Relaxed surfaces of CrFePO5 (Pnnm)

Miller indices refer to the conventional cell with roughly a = 7.9 Å, b = 8.2 Å, c = 5.9 Å. A slab's termination, or an adsorbate's site, needn't be the most stable one. Unless it was free, the lattice is the bulk crystal's, which may come from another functional.

A (101) slab with OH added as an adsorbate (Cr16Fe16HO81P16, net moment 1 μB), relaxed in r2SCAN+U with the first 44 atoms held:
130
Lattice="12.9657 0 0 2.5041 12.7249 0 0 0 23.0519" pbc="T T F"
O 5.427 2.803 5.977
O 10.284 4.787 5.986
O 13.165 9.164 5.981
O 5.053 11.149 5.984
O 4.661 0.355 6.148
O 2.503 10.869 6.15
O 7.734 4.507 6.15
O 12.397 6.717 6.152
Cr 5.843 4.535 6.807
Cr 12.066 4.857 6.812
Cr 13.578 10.897 6.809
Cr 6.836 11.22 6.81
P 5.24 1.571 6.858
P 9.037 4.838 6.865
P 12.974 7.933 6.864
P 3.806 11.201 6.863
O 6.621 1.156 7.444
O 11.797 3.055 7.435
O 4.027 4.624 7.433
O 6.569 9.419 7.435
O 11.762 10.986 7.434
Fe 10.273 12.202 7.446
Fe 12.703 1.361 7.456
Fe 2.538 5.84 7.452
O 8.893 6.268 7.463
O 14.351 7.516 7.458
Fe 7.474 7.724 7.456
O 3.662 12.63 7.461
O 11.207 0.123 7.87
O 1.035 4.612 7.867
O 5.981 6.484 7.869
O 8.771 10.976 7.867
O 4.296 1.948 8.074
O 9.225 3.832 8.076
O 12.026 8.312 8.076
O 3.995 10.196 8.075
O 8.873 0.837 8.403
O 1.294 2.185 8.392
O 6.234 3.815 8.433
O 11.432 5.376 8.439
O 3.647 7.204 8.393
O 9.03 8.549 8.393
O 13.969 10.177 8.435
O 6.203 11.74 8.437
Fe 2.744 0.708 8.512
Fe 7.706 2.539 8.522
Fe 10.473 7.081 8.513
Fe 2.487 8.91 8.529
P 10.215 0.464 9.019
P 1.202 3.572 9.008
Cr 10.976 3.68 9.034
P 4.987 6.831 9.016
P 8.919 9.935 9.016
Cr 5.771 10.044 9.048
Cr 4.492 3.723 9.051
Cr 12.226 10.093 9.055
O 10.639 1.747 9.809
O 2.519 3.755 9.811
O 5.413 8.103 9.815
O 10.252 10.105 9.816
O 4.851 5.591 9.931
O 7.681 10.039 9.932
O 12.595 11.957 9.943
O 12.928 3.687 9.958
O 2.788 0.686 10.594
O 7.646 2.578 10.627
O 10.528 7.017 10.618
O 2.449 8.988 10.638
O 5.078 2.521 10.745
O 9.931 4.513 10.707
O 4.744 10.876 10.698
O 12.852 8.927 10.757
Cr 3.116 2.526 11.526
Cr 9.557 2.585 11.483
P 10.389 5.769 11.515
Cr 10.877 8.902 11.506
Cr 4.362 8.959 11.511
P 5.145 12.16 11.504
P 6.408 2.673 11.556
P 14.183 9.09 11.566
Fe 12.907 3.654 11.989
Fe 4.872 5.548 12.039
Fe 7.647 10.088 12.043
O 9.158 0.887 12.102
O 1.35 2.499 12.127
O 11.759 5.354 12.075
O 3.922 7.258 12.108
O 9.129 8.796 12.117
O 6.481 11.79 12.136
Fe 12.643 11.924 12.064
O 6.3 4.054 12.19
O 14.082 10.461 12.222
O 11.356 2.493 12.444
O 3.313 4.316 12.482
O 6.14 8.802 12.478
O 11.069 10.674 12.469
O 4.11 12.508 12.581
O 6.564 1.615 12.684
O 9.432 6.097 12.689
O 14.321 8.016 12.687
O 6.479 6.363 13.047
O 11.72 0.057 13.108
O 3.591 1.648 13.091
O 8.764 3.204 13.09
Fe 7.875 4.905 13.078
O 13.928 5.029 13.082
Fe 12.835 6.757 13.072
O 11.346 7.97 13.104
O 3.571 9.572 13.129
O 8.739 11.463 13.114
Fe 5.038 0.401 13.19
Fe 2.689 11.289 13.197
Cr 8.498 1.405 13.722
P 11.546 1.486 13.692
P 2.368 4.666 13.704
Cr 3.292 7.775 13.739
P 6.331 7.782 13.675
Cr 9.529 8.08 13.746
P 10.124 11.048 13.688
Cr 1.811 1.656 13.871
O 12.812 1.914 14.391
O 2.878 5.931 14.377
O 7.637 8.097 14.391
O 10.714 12.264 14.391
O 10.277 1.532 14.536
O 2.215 3.467 14.61
O 5.084 7.805 14.553
O 9.951 9.81 14.566
O 2.202 0.497 15.257
H 1.775 0.742 16.085

A (101) slab with OH added as an adsorbate (Cr16Fe16HO81P16, net moment 1 μB), relaxed in r2SCAN+U with the first 44 atoms held:
130
Lattice="12.9657 0 0 2.5041 12.7249 0 0 0 23.0519" pbc="T T F"
O 5.427 2.803 5.977
O 10.284 4.787 5.986
O 13.165 9.164 5.981
O 5.053 11.149 5.984
O 4.661 0.355 6.148
O 2.503 10.869 6.15
O 7.734 4.507 6.15
O 12.397 6.717 6.152
Cr 5.843 4.535 6.807
Cr 12.066 4.857 6.812
Cr 13.578 10.897 6.809
Cr 6.836 11.22 6.81
P 5.24 1.571 6.858
P 9.037 4.838 6.865
P 12.974 7.933 6.864
P 3.806 11.201 6.863
O 6.621 1.156 7.444
O 11.797 3.055 7.435
O 4.027 4.624 7.433
O 6.569 9.419 7.435
O 11.762 10.986 7.434
Fe 10.273 12.202 7.446
Fe 12.703 1.361 7.456
Fe 2.538 5.84 7.452
O 8.893 6.268 7.463
O 14.351 7.516 7.458
Fe 7.474 7.724 7.456
O 3.662 12.63 7.461
O 11.207 0.123 7.87
O 1.035 4.612 7.867
O 5.981 6.484 7.869
O 8.771 10.976 7.867
O 4.296 1.948 8.074
O 9.225 3.832 8.076
O 12.026 8.312 8.076
O 3.995 10.196 8.075
O 8.873 0.837 8.403
O 1.294 2.185 8.392
O 6.234 3.815 8.433
O 11.432 5.376 8.439
O 3.647 7.204 8.393
O 9.03 8.549 8.393
O 13.969 10.177 8.435
O 6.203 11.74 8.437
Fe 2.745 0.708 8.511
Fe 7.706 2.539 8.523
Fe 10.473 7.081 8.513
Fe 2.487 8.911 8.529
P 10.215 0.464 9.019
P 1.202 3.572 9.008
Cr 10.976 3.679 9.034
P 4.987 6.831 9.016
P 8.919 9.935 9.016
Cr 5.772 10.044 9.048
Cr 4.492 3.723 9.051
Cr 12.226 10.092 9.055
O 10.639 1.747 9.81
O 2.519 3.756 9.81
O 5.413 8.103 9.815
O 10.252 10.105 9.816
O 4.852 5.591 9.931
O 7.681 10.039 9.932
O 12.595 11.957 9.942
O 12.929 3.686 9.959
O 2.79 0.685 10.592
O 7.648 2.578 10.63
O 10.529 7.015 10.618
O 2.45 8.987 10.638
O 5.08 2.521 10.744
O 9.932 4.511 10.708
O 4.745 10.875 10.698
O 12.852 8.925 10.756
Cr 3.118 2.527 11.522
Cr 9.56 2.583 11.485
P 10.39 5.768 11.515
Cr 10.877 8.901 11.507
Cr 4.364 8.958 11.511
P 5.147 12.16 11.504
P 6.409 2.67 11.558
P 14.184 9.085 11.566
Fe 12.909 3.652 11.989
Fe 4.874 5.547 12.038
Fe 7.649 10.087 12.043
O 9.16 0.886 12.103
O 1.352 2.498 12.126
O 11.76 5.351 12.075
O 3.924 7.256 12.107
O 9.131 8.793 12.118
O 6.482 11.79 12.138
Fe 12.644 11.92 12.065
O 6.299 4.051 12.194
O 14.082 10.455 12.226
O 11.361 2.491 12.448
O 3.314 4.317 12.479
O 6.141 8.8 12.478
O 11.067 10.672 12.47
O 4.111 12.508 12.58
O 6.564 1.612 12.685
O 9.433 6.094 12.689
O 14.323 8.009 12.684
O 6.482 6.361 13.045
O 11.723 0.052 13.104
O 3.596 1.651 13.085
O 8.767 3.202 13.093
Fe 7.876 4.902 13.077
O 13.928 5.025 13.083
Fe 12.836 6.754 13.074
O 11.347 7.966 13.104
O 3.572 9.57 13.128
O 8.739 11.459 13.122
Fe 5.037 0.398 13.201
Fe 2.691 11.286 13.191
Cr 8.502 1.402 13.723
P 11.551 1.479 13.694
P 2.37 4.664 13.703
Cr 3.294 7.772 13.738
P 6.332 7.779 13.674
Cr 9.531 8.078 13.746
P 10.125 11.045 13.691
Cr 1.818 1.652 13.87
O 12.819 1.901 14.392
O 2.879 5.929 14.376
O 7.638 8.093 14.391
O 10.716 12.261 14.392
O 10.282 1.526 14.536
O 2.219 3.464 14.609
O 5.086 7.802 14.552
O 9.955 9.806 14.568
O 2.244 0.49 15.246
H 1.863 0.725 16.097

A (101) slab with O added as an adsorbate (Cr16Fe16O81P16, net moment 2 μB), relaxed in r2SCAN+U with the first 44 atoms held:
129
Lattice="12.9657 0 0 2.5041 12.7249 0 0 0 23.0519" pbc="T T F"
O 5.427 2.803 5.977
O 10.284 4.787 5.986
O 13.165 9.164 5.981
O 5.053 11.149 5.984
O 4.661 0.355 6.148
O 2.503 10.869 6.15
O 7.734 4.507 6.15
O 12.397 6.717 6.152
Cr 5.843 4.535 6.807
Cr 12.066 4.857 6.812
Cr 13.578 10.897 6.809
Cr 6.836 11.22 6.81
P 5.24 1.571 6.858
P 9.037 4.838 6.865
P 12.974 7.933 6.864
P 3.806 11.201 6.863
O 6.621 1.156 7.444
O 11.797 3.055 7.435
O 4.027 4.624 7.433
O 6.569 9.419 7.435
O 11.762 10.986 7.434
Fe 10.273 12.202 7.446
Fe 12.703 1.361 7.456
Fe 2.538 5.84 7.452
O 8.893 6.268 7.463
O 14.351 7.516 7.458
Fe 7.474 7.724 7.456
O 3.662 12.63 7.461
O 11.207 0.123 7.87
O 1.035 4.612 7.867
O 5.981 6.484 7.869
O 8.771 10.976 7.867
O 4.296 1.948 8.074
O 9.225 3.832 8.076
O 12.026 8.312 8.076
O 3.995 10.196 8.075
O 8.873 0.837 8.403
O 1.294 2.185 8.392
O 6.234 3.815 8.433
O 11.432 5.376 8.439
O 3.647 7.204 8.393
O 9.03 8.549 8.393
O 13.969 10.177 8.435
O 6.203 11.74 8.437
Fe 2.742 0.714 8.503
Fe 7.715 2.544 8.508
Fe 10.473 7.077 8.516
Fe 2.486 8.911 8.529
P 10.215 0.465 9.02
P 1.175 3.569 9.02
Cr 4.483 3.721 9.048
P 4.986 6.831 9.015
P 8.918 9.935 9.014
Cr 5.777 10.039 9.039
Cr 11 3.681 9.051
Cr 12.225 10.097 9.055
O 10.628 1.749 9.809
O 2.504 3.732 9.834
O 5.411 8.1 9.82
O 10.249 10.115 9.813
O 12.909 3.671 9.95
O 4.843 5.593 9.932
O 7.681 10.042 9.932
O 12.593 11.96 9.95
O 2.834 0.689 10.594
O 7.606 2.583 10.62
O 10.502 7.056 10.621
O 2.44 9.024 10.649
O 9.934 4.541 10.729
O 4.806 10.848 10.657
O 5.039 2.551 10.762
O 12.843 8.948 10.765
Cr 3.079 2.526 11.534
Cr 9.528 2.592 11.469
P 10.37 5.812 11.528
Cr 10.857 8.945 11.507
Cr 4.355 8.973 11.506
P 5.117 12.147 11.475
P 6.382 2.711 11.551
P 14.169 9.133 11.57
Fe 4.87 5.592 12.025
Fe 7.628 10.128 12.036
O 9.1 0.899 12.108
Fe 12.84 3.706 12.1
O 11.724 5.441 12.131
O 3.903 7.283 12.129
O 9.11 8.846 12.12
Fe 12.643 11.979 12.092
O 1.356 2.379 12.242
O 6.289 4.101 12.166
O 14.056 10.516 12.207
O 6.413 11.811 12.217
O 11.278 2.439 12.384
O 3.999 12.46 12.436
O 3.3 4.334 12.495
O 6.13 8.82 12.477
O 11.042 10.718 12.468
O 6.512 1.67 12.703
O 9.386 6.153 12.685
O 14.311 8.08 12.713
O 8.733 3.231 13.076
Fe 7.862 4.939 13.077
O 13.958 5.135 13.129
O 6.444 6.386 13.091
Fe 12.808 6.832 13.081
O 11.32 8.035 13.12
O 3.567 9.608 13.125
O 8.715 11.511 13.11
Fe 5.016 0.437 13.151
O 3.525 1.715 13.197
Fe 2.653 11.305 13.218
O 11.741 0.096 13.252
Cr 8.483 1.448 13.736
P 11.512 1.565 13.691
P 2.383 4.766 13.697
P 6.315 7.82 13.69
Cr 9.505 8.124 13.744
P 10.103 11.09 13.685
Cr 3.29 7.83 13.756
Cr 1.797 1.871 13.946
O 12.765 2.173 14.323
O 2.962 5.962 14.417
O 7.621 8.135 14.404
O 10.692 12.305 14.393
O 10.256 1.614 14.559
O 2.214 3.545 14.643
O 5.073 7.875 14.573
O 9.916 9.859 14.569
O 1.852 0.679 14.961

A (101) slab with O added as an adsorbate (Cr16Fe16O81P16, net moment 2 μB), relaxed in r2SCAN+U with the first 44 atoms held:
129
Lattice="12.9657 0 0 2.5041 12.7249 0 0 0 23.0519" pbc="T T F"
O 5.427 2.803 5.977
O 10.284 4.787 5.986
O 13.165 9.164 5.981
O 5.053 11.149 5.984
O 4.661 0.355 6.148
O 2.503 10.869 6.15
O 7.734 4.507 6.15
O 12.397 6.717 6.152
Cr 5.843 4.535 6.807
Cr 12.066 4.857 6.812
Cr 13.578 10.897 6.809
Cr 6.836 11.22 6.81
P 5.24 1.571 6.858
P 9.037 4.838 6.865
P 12.974 7.933 6.864
P 3.806 11.201 6.863
O 6.621 1.156 7.444
O 11.797 3.055 7.435
O 4.027 4.624 7.433
O 6.569 9.419 7.435
O 11.762 10.986 7.434
Fe 10.273 12.202 7.446
Fe 12.703 1.361 7.456
Fe 2.538 5.84 7.452
O 8.893 6.268 7.463
O 14.351 7.516 7.458
Fe 7.474 7.724 7.456
O 3.662 12.63 7.461
O 11.207 0.123 7.87
O 1.035 4.612 7.867
O 5.981 6.484 7.869
O 8.771 10.976 7.867
O 4.296 1.948 8.074
O 9.225 3.832 8.076
O 12.026 8.312 8.076
O 3.995 10.196 8.075
O 8.873 0.837 8.403
O 1.294 2.185 8.392
O 6.234 3.815 8.433
O 11.432 5.376 8.439
O 3.647 7.204 8.393
O 9.03 8.549 8.393
O 13.969 10.177 8.435
O 6.203 11.74 8.437
Fe 2.747 0.709 8.498
Fe 7.709 2.54 8.499
Fe 10.475 7.084 8.514
Fe 2.485 8.913 8.558
P 10.215 0.466 9.019
P 1.189 3.57 9.02
Cr 4.483 3.724 9.048
Cr 10.98 3.682 9.039
P 4.986 6.833 9.018
P 8.922 9.936 9.014
Cr 5.781 10.03 9.031
Cr 12.231 10.109 9.065
O 10.624 1.759 9.799
O 2.513 3.738 9.828
O 5.409 8.098 9.824
O 10.254 10.116 9.812
O 4.84 5.593 9.933
O 7.686 10.043 9.933
O 12.931 3.681 9.991
O 12.599 11.969 9.956
O 2.926 0.68 10.568
O 7.575 2.573 10.606
O 10.552 7.043 10.625
O 4.853 10.816 10.612
O 9.918 4.546 10.699
O 2.448 9.086 10.68
O 5.016 2.547 10.759
O 12.866 9.047 10.816
Cr 9.481 2.604 11.428
P 5.084 12.14 11.42
Cr 3.077 2.52 11.539
P 6.356 2.714 11.545
P 10.378 5.797 11.516
Cr 4.347 9.013 11.534
Cr 10.876 8.961 11.511
P 14.198 9.227 11.629
Fe 4.826 5.607 12.035
Fe 7.604 10.127 12.031
O 9.103 0.91 12.097
Fe 12.844 3.647 12.1
O 6.262 4.108 12.146
O 11.735 5.371 12.113
O 3.883 7.317 12.139
O 9.116 8.845 12.105
Fe 12.689 12.005 12.116
O 1.323 2.475 12.187
O 3.828 12.474 12.153
O 11.233 2.513 12.341
O 14.136 10.597 12.288
O 6.289 11.775 12.306
O 3.3 4.318 12.497
O 6.126 8.826 12.489
O 11.057 10.732 12.461
O 6.482 1.669 12.694
O 9.407 6.138 12.676
O 14.309 8.133 12.745
O 8.684 3.248 13.024
Fe 7.835 4.963 13.042
Fe 12.837 6.826 13.033
O 8.708 11.515 13.043
Fe 4.975 0.412 13.121
O 13.926 5.075 13.059
O 6.426 6.392 13.07
O 11.33 8.016 13.11
O 3.468 1.641 13.183
O 3.575 9.661 13.168
O 11.713 0.191 13.308
Fe 2.769 11.455 13.472
Cr 8.426 1.471 13.7
P 11.449 1.657 13.696
P 2.353 4.718 13.7
P 6.307 7.817 13.692
Cr 9.507 8.126 13.731
P 10.088 11.106 13.651
Cr 3.272 7.863 13.768
Cr 1.74 1.724 13.929
O 12.679 2.372 14.243
O 2.87 5.976 14.369
O 7.624 8.11 14.398
O 10.647 12.331 14.367
O 10.182 1.718 14.541
O 9.893 9.877 14.538
O 2.184 3.522 14.625
O 5.069 7.863 14.58
O 1.332 0.357 14.718

A (101) slab with O added as an adsorbate (Cr16Fe16O81P16, net moment 2 μB), relaxed in r2SCAN+U with the first 44 atoms held:
129
Lattice="12.9657 0 0 2.5041 12.7249 0 0 0 23.0519" pbc="T T F"
O 5.427 2.803 5.977
O 10.284 4.787 5.986
O 13.165 9.164 5.981
O 5.053 11.149 5.984
O 4.661 0.355 6.148
O 2.503 10.869 6.15
O 7.734 4.507 6.15
O 12.397 6.717 6.152
Cr 5.843 4.535 6.807
Cr 12.066 4.857 6.812
Cr 13.578 10.897 6.809
Cr 6.836 11.22 6.81
P 5.24 1.571 6.858
P 9.037 4.838 6.865
P 12.974 7.933 6.864
P 3.806 11.201 6.863
O 6.621 1.156 7.444
O 11.797 3.055 7.435
O 4.027 4.624 7.433
O 6.569 9.419 7.435
O 11.762 10.986 7.434
Fe 10.273 12.202 7.446
Fe 12.703 1.361 7.456
Fe 2.538 5.84 7.452
O 8.893 6.268 7.463
O 14.351 7.516 7.458
Fe 7.474 7.724 7.456
O 3.662 12.63 7.461
O 11.207 0.123 7.87
O 1.035 4.612 7.867
O 5.981 6.484 7.869
O 8.771 10.976 7.867
O 4.296 1.948 8.074
O 9.225 3.832 8.076
O 12.026 8.312 8.076
O 3.995 10.196 8.075
O 8.873 0.837 8.403
O 1.294 2.185 8.392
O 6.234 3.815 8.433
O 11.432 5.376 8.439
O 3.647 7.204 8.393
O 9.03 8.549 8.393
O 13.969 10.177 8.435
O 6.203 11.74 8.437
Fe 2.746 0.711 8.494
Fe 7.709 2.541 8.499
Fe 10.474 7.082 8.518
Fe 2.485 8.912 8.546
P 10.215 0.464 9.018
P 1.189 3.57 9.021
Cr 4.485 3.723 9.049
Cr 10.985 3.681 9.041
P 4.987 6.834 9.016
P 8.921 9.936 9.014
Cr 5.776 10.038 9.038
Cr 12.228 10.105 9.061
O 10.628 1.755 9.797
O 2.517 3.741 9.824
O 5.41 8.102 9.82
O 10.254 10.111 9.813
O 4.844 5.594 9.932
O 7.684 10.041 9.931
O 12.933 3.678 9.99
O 12.598 11.964 9.952
O 2.863 0.699 10.564
O 7.595 2.58 10.603
O 10.564 7.026 10.63
O 4.801 10.852 10.629
O 9.928 4.534 10.703
O 2.451 9.061 10.665
O 5.037 2.541 10.753
O 12.865 9.006 10.792
Cr 9.497 2.596 11.427
P 5.127 12.155 11.438
Cr 3.092 2.53 11.535
P 6.375 2.708 11.544
P 10.394 5.779 11.524
Cr 10.884 8.934 11.509
Cr 4.357 9.004 11.521
P 14.193 9.186 11.602
Fe 4.853 5.603 12.029
Fe 7.641 10.109 12.03
O 9.109 0.898 12.085
Fe 12.866 3.625 12.116
O 11.749 5.35 12.118
O 3.903 7.309 12.128
O 9.132 8.819 12.11
Fe 12.674 11.989 12.105
O 1.352 2.48 12.188
O 6.278 4.098 12.155
O 6.414 11.79 12.183
O 11.251 2.485 12.328
O 14.113 10.566 12.251
O 3.994 12.494 12.361
O 3.318 4.331 12.489
O 6.138 8.827 12.482
O 11.069 10.704 12.458
O 6.519 1.661 12.688
O 9.423 6.122 12.685
O 14.315 8.109 12.728
O 8.709 3.234 13.033
Fe 12.847 6.8 13.047
Fe 5.021 0.409 13.134
Fe 7.852 4.947 13.051
O 13.944 5.067 13.076
O 6.451 6.391 13.062
O 11.348 7.997 13.108
O 3.579 9.642 13.149
O 8.735 11.494 13.079
O 3.537 1.655 13.164
O 11.754 0.164 13.271
Fe 2.719 11.388 13.351
Cr 8.452 1.453 13.697
P 11.482 1.63 13.68
P 2.381 4.722 13.699
P 6.324 7.816 13.683
Cr 9.528 8.108 13.739
P 10.12 11.081 13.665
Cr 3.288 7.849 13.757
Cr 1.823 1.738 13.966
O 12.7 2.351 14.229
O 2.894 5.983 14.369
O 7.637 8.116 14.392
O 10.701 12.304 14.367
O 10.213 1.667 14.524
O 2.239 3.532 14.633
O 5.083 7.859 14.568
O 9.935 9.851 14.552
O 1.49 0.505 14.932

A (101) slab with O added as an adsorbate (Cr16Fe16O81P16, net moment 2 μB), relaxed in r2SCAN+U with the first 44 atoms held:
129
Lattice="12.9657 0 0 2.5041 12.7249 0 0 0 23.0519" pbc="T T F"
O 5.427 2.803 5.977
O 10.284 4.787 5.986
O 13.165 9.164 5.981
O 5.053 11.149 5.984
O 4.661 0.355 6.148
O 2.503 10.869 6.15
O 7.734 4.507 6.15
O 12.397 6.717 6.152
Cr 5.843 4.535 6.807
Cr 12.066 4.857 6.812
Cr 13.578 10.897 6.809
Cr 6.836 11.22 6.81
P 5.24 1.571 6.858
P 9.037 4.838 6.865
P 12.974 7.933 6.864
P 3.806 11.201 6.863
O 6.621 1.156 7.444
O 11.797 3.055 7.435
O 4.027 4.624 7.433
O 6.569 9.419 7.435
O 11.762 10.986 7.434
Fe 10.273 12.202 7.446
Fe 12.703 1.361 7.456
Fe 2.538 5.84 7.452
O 8.893 6.268 7.463
O 14.351 7.516 7.458
Fe 7.474 7.724 7.456
O 3.662 12.63 7.461
O 11.207 0.123 7.87
O 1.035 4.612 7.867
O 5.981 6.484 7.869
O 8.771 10.976 7.867
O 4.296 1.948 8.074
O 9.225 3.832 8.076
O 12.026 8.312 8.076
O 3.995 10.196 8.075
O 8.873 0.837 8.403
O 1.294 2.185 8.392
O 6.234 3.815 8.433
O 11.432 5.376 8.439
O 3.647 7.204 8.393
O 9.03 8.549 8.393
O 13.969 10.177 8.435
O 6.203 11.74 8.437
Fe 2.747 0.708 8.503
Fe 7.708 2.54 8.501
Fe 10.475 7.085 8.512
Fe 2.486 8.914 8.559
P 10.215 0.466 9.02
P 1.189 3.57 9.019
Cr 4.483 3.724 9.048
Cr 10.978 3.682 9.038
P 4.986 6.833 9.018
P 8.921 9.937 9.014
Cr 5.784 10.028 9.029
Cr 12.231 10.11 9.065
O 10.623 1.76 9.801
O 2.511 3.737 9.83
O 5.41 8.097 9.824
O 10.254 10.118 9.811
O 4.838 5.592 9.933
O 7.686 10.043 9.933
O 12.929 3.681 9.99
O 12.598 11.969 9.957
O 2.935 0.674 10.573
O 7.567 2.573 10.608
O 10.543 7.049 10.623
O 4.873 10.803 10.609
O 9.912 4.549 10.697
O 2.443 9.09 10.68
O 5.007 2.548 10.76
O 12.86 9.053 10.818
Cr 9.476 2.607 11.429
P 5.061 12.135 11.417
Cr 3.069 2.52 11.539
P 6.347 2.715 11.547
P 10.369 5.801 11.512
Cr 4.344 9.013 11.53
Cr 10.867 8.968 11.51
P 14.194 9.234 11.629
Fe 4.817 5.609 12.035
Fe 7.586 10.138 12.031
O 9.098 0.913 12.1
Fe 12.835 3.656 12.09
O 6.253 4.108 12.148
O 11.727 5.378 12.108
O 3.875 7.319 12.139
O 9.107 8.856 12.103
Fe 12.687 12.009 12.12
O 3.76 12.454 12.072
O 1.31 2.475 12.191
O 11.229 2.523 12.349
O 14.134 10.603 12.288
O 6.237 11.775 12.346
O 3.291 4.317 12.501
O 6.119 8.826 12.488
O 11.045 10.741 12.458
O 6.468 1.667 12.695
O 9.397 6.143 12.671
O 14.302 8.138 12.744
O 8.674 3.252 13.021
Fe 7.827 4.967 13.04
O 13.918 5.08 13.048
Fe 12.828 6.834 13.028
O 8.691 11.521 13.042
Fe 4.955 0.411 13.121
O 6.417 6.392 13.071
O 11.32 8.023 13.109
O 3.449 1.647 13.188
O 3.572 9.665 13.163
O 11.698 0.197 13.313
Fe 2.776 11.468 13.473
P 10.075 11.112 13.647
Cr 8.415 1.476 13.7
P 11.44 1.662 13.705
P 2.342 4.726 13.699
P 6.299 7.819 13.691
Cr 9.496 8.134 13.727
Cr 3.263 7.87 13.765
Cr 1.722 1.737 13.928
O 12.67 2.37 14.262
O 2.856 5.984 14.367
O 7.616 8.112 14.398
O 10.633 12.337 14.365
O 10.169 1.728 14.545
O 9.88 9.883 14.535
O 2.164 3.534 14.628
O 5.06 7.867 14.579
O 1.322 0.328 14.653

A (101) slab with O added as an adsorbate (Cr16Fe16O81P16, net moment 2 μB), relaxed in r2SCAN+U with the first 44 atoms held:
129
Lattice="12.9657 0 0 2.5041 12.7249 0 0 0 23.0519" pbc="T T F"
O 5.427 2.803 5.977
O 10.284 4.787 5.986
O 13.165 9.164 5.981
O 5.053 11.149 5.984
O 4.661 0.355 6.148
O 2.503 10.869 6.15
O 7.734 4.507 6.15
O 12.397 6.717 6.152
Cr 5.843 4.535 6.807
Cr 12.066 4.857 6.812
Cr 13.578 10.897 6.809
Cr 6.836 11.22 6.81
P 5.24 1.571 6.858
P 9.037 4.838 6.865
P 12.974 7.933 6.864
P 3.806 11.201 6.863
O 6.621 1.156 7.444
O 11.797 3.055 7.435
O 4.027 4.624 7.433
O 6.569 9.419 7.435
O 11.762 10.986 7.434
Fe 10.273 12.202 7.446
Fe 12.703 1.361 7.456
Fe 2.538 5.84 7.452
O 8.893 6.268 7.463
O 14.351 7.516 7.458
Fe 7.474 7.724 7.456
O 3.662 12.63 7.461
O 11.207 0.123 7.87
O 1.035 4.612 7.867
O 5.981 6.484 7.869
O 8.771 10.976 7.867
O 4.296 1.948 8.074
O 9.225 3.832 8.076
O 12.026 8.312 8.076
O 3.995 10.196 8.075
O 8.873 0.837 8.403
O 1.294 2.185 8.392
O 6.234 3.815 8.433
O 11.432 5.376 8.439
O 3.647 7.204 8.393
O 9.03 8.549 8.393
O 13.969 10.177 8.435
O 6.203 11.74 8.437
Fe 2.742 0.715 8.502
Fe 7.715 2.544 8.509
Fe 10.474 7.077 8.515
Fe 2.485 8.911 8.527
P 10.215 0.466 9.02
P 1.176 3.569 9.019
Cr 4.484 3.722 9.048
P 4.986 6.831 9.014
P 8.919 9.935 9.013
Cr 5.776 10.04 9.04
Cr 11 3.681 9.05
Cr 12.225 10.097 9.055
O 10.63 1.749 9.809
O 2.504 3.731 9.834
O 5.411 8.1 9.819
O 10.25 10.114 9.814
O 12.909 3.671 9.947
O 4.844 5.592 9.931
O 7.681 10.04 9.931
O 12.595 11.96 9.949
O 2.808 0.695 10.594
O 7.617 2.587 10.621
O 10.505 7.057 10.619
O 2.446 9.017 10.646
O 9.939 4.541 10.729
O 4.794 10.859 10.668
O 5.049 2.544 10.762
O 12.849 8.943 10.763
Cr 3.083 2.526 11.534
Cr 9.539 2.594 11.471
P 10.38 5.812 11.526
Cr 10.866 8.941 11.508
Cr 4.362 8.972 11.504
P 5.139 12.152 11.48
P 6.391 2.708 11.551
P 14.177 9.123 11.568
Fe 4.876 5.585 12.026
Fe 7.646 10.122 12.035
O 9.116 0.899 12.107
Fe 12.857 3.707 12.087
O 11.738 5.443 12.119
O 3.913 7.279 12.123
O 9.121 8.839 12.123
Fe 12.648 11.971 12.088
O 1.363 2.376 12.243
O 6.296 4.096 12.17
O 14.065 10.505 12.21
O 6.469 11.824 12.159
O 11.294 2.446 12.387
O 3.305 4.33 12.491
O 6.138 8.823 12.474
O 11.053 10.714 12.47
O 4.077 12.457 12.512
O 6.531 1.667 12.702
O 9.401 6.15 12.688
O 14.32 8.069 12.709
Fe 5.037 0.438 13.15
O 8.745 3.23 13.08
Fe 7.873 4.937 13.07
O 13.963 5.126 13.135
O 6.459 6.388 13.074
Fe 12.818 6.824 13.086
O 11.332 8.03 13.118
O 3.572 9.602 13.122
O 8.728 11.505 13.123
O 11.753 0.092 13.215
O 3.542 1.705 13.192
Fe 2.669 11.306 13.19
Cr 8.501 1.444 13.736
P 11.531 1.555 13.681
P 2.39 4.757 13.697
P 6.327 7.817 13.682
Cr 9.519 8.119 13.748
P 10.118 11.086 13.692
Cr 3.3 7.824 13.752
Cr 1.819 1.852 13.95
O 12.786 2.136 14.326
O 2.971 5.955 14.414
O 7.63 8.132 14.4
O 10.711 12.302 14.396
O 10.277 1.596 14.554
O 2.228 3.537 14.641
O 5.083 7.866 14.565
O 9.934 9.853 14.574
O 1.892 0.696 15.004
